Relaxed structures: Si0.5625Ge0.34375Sn0.09375/Si on Si0.75Ge0.25(001)

Each layer is strained to the substrate's lattice, and an alloy is one quasirandom cell.

A superlattice of the two layers (Ge18Si74Sn4), relaxed in r2SCAN:
96
Lattice="7.7584 0 0 0 7.7584 0 0 0 33.2546" pbc="T T T"
Si 3.91 0.001 0.718
Si 7.732 0 0.674
Si 0.02 3.884 0.686
Sn 3.863 3.881 0.75
Si 5.852 0.02 2.084
Ge 1.911 7.752 2.066
Si 1.787 3.892 2.187
Ge 5.973 3.862 2.211
Ge 1.863 1.94 3.528
Si 5.885 1.886 3.522
Ge 1.863 5.825 3.57
Ge 5.88 5.88 3.562
Ge 3.907 1.931 4.81
Si 3.874 5.829 4.829
Ge 7.721 1.886 5.06
Si 7.747 5.868 5.069
Sn 3.913 3.901 6.437
Ge 7.724 3.908 6.46
Sn 3.875 7.737 6.467
Si 7.755 7.729 6.482
Si 1.8 7.748 7.941
Si 5.953 7.746 7.942
Ge 1.855 3.891 7.984
Si 5.91 3.895 7.991
Si 1.877 1.892 9.298
Si 5.887 1.923 9.275
Si 5.881 5.841 9.326
Si 1.883 5.871 9.349
Ge 3.887 1.817 10.577
Si 3.891 5.94 10.588
Ge 7.755 1.938 10.774
Si 7.751 5.826 10.773
Si 0.017 3.909 12.148
Sn 3.858 3.9 12.078
Si 3.916 7.732 12.079
Si 7.726 7.732 12.143
Si 5.81 0.007 13.505
Ge 1.952 7.74 13.471
Si 1.835 3.898 13.587
Ge 5.917 3.869 13.608
Ge 1.92 1.938 14.915
Si 5.831 1.891 14.917
Ge 1.924 5.82 14.981
Ge 5.826 5.869 14.982
Ge 3.903 1.937 16.324
Ge 7.727 1.902 16.359
Si 3.876 5.819 16.363
Si 7.754 5.845 16.39
Si 3.887 3.895 17.715
Si 7.747 3.894 17.711
Si 3.876 7.739 17.72
Si -0.001 7.734 17.767
Si 1.937 3.878 19.054
Si 5.818 3.884 19.073
Si 5.807 7.749 19.084
Si 1.948 7.756 19.084
Si 1.941 1.944 20.417
Si 5.815 1.94 20.418
Si 1.942 5.811 20.421
Si 5.814 5.815 20.433
Si -0.001 1.939 21.765
Si 3.878 1.942 21.769
Si 0.002 5.817 21.771
Si 3.876 5.814 21.777
Si 0.001 0 23.118
Si 3.878 0 23.119
Si 0 3.877 23.118
Si 3.879 3.876 23.119
Si 1.939 0.001 24.47
Si 5.819 0 24.469
Si 1.942 3.877 24.465
Si 5.817 3.878 24.464
Si 1.943 1.943 25.816
Si 5.817 1.944 25.816
Si 1.943 5.814 25.814
Si 5.817 5.813 25.814
Si 3.879 1.941 27.17
Si 0.002 1.951 27.158
Si 0.001 5.807 27.157
Si 3.88 5.817 27.169
Si 0.001 0 28.475
Si 3.882 0 28.518
Si 0.005 3.879 28.53
Si 3.878 3.879 28.523
Si 5.845 0.002 29.84
Si 1.917 7.758 29.836
Si 1.947 3.881 29.888
Si 5.816 3.878 29.874
Si 1.928 1.914 31.21
Si 5.836 1.925 31.208
Si 1.93 5.846 31.215
Si 5.835 5.835 31.202
Si 3.883 1.83 32.519
Si 3.89 5.931 32.519
Si 0.003 1.939 32.587
Si 7.755 5.822 32.584
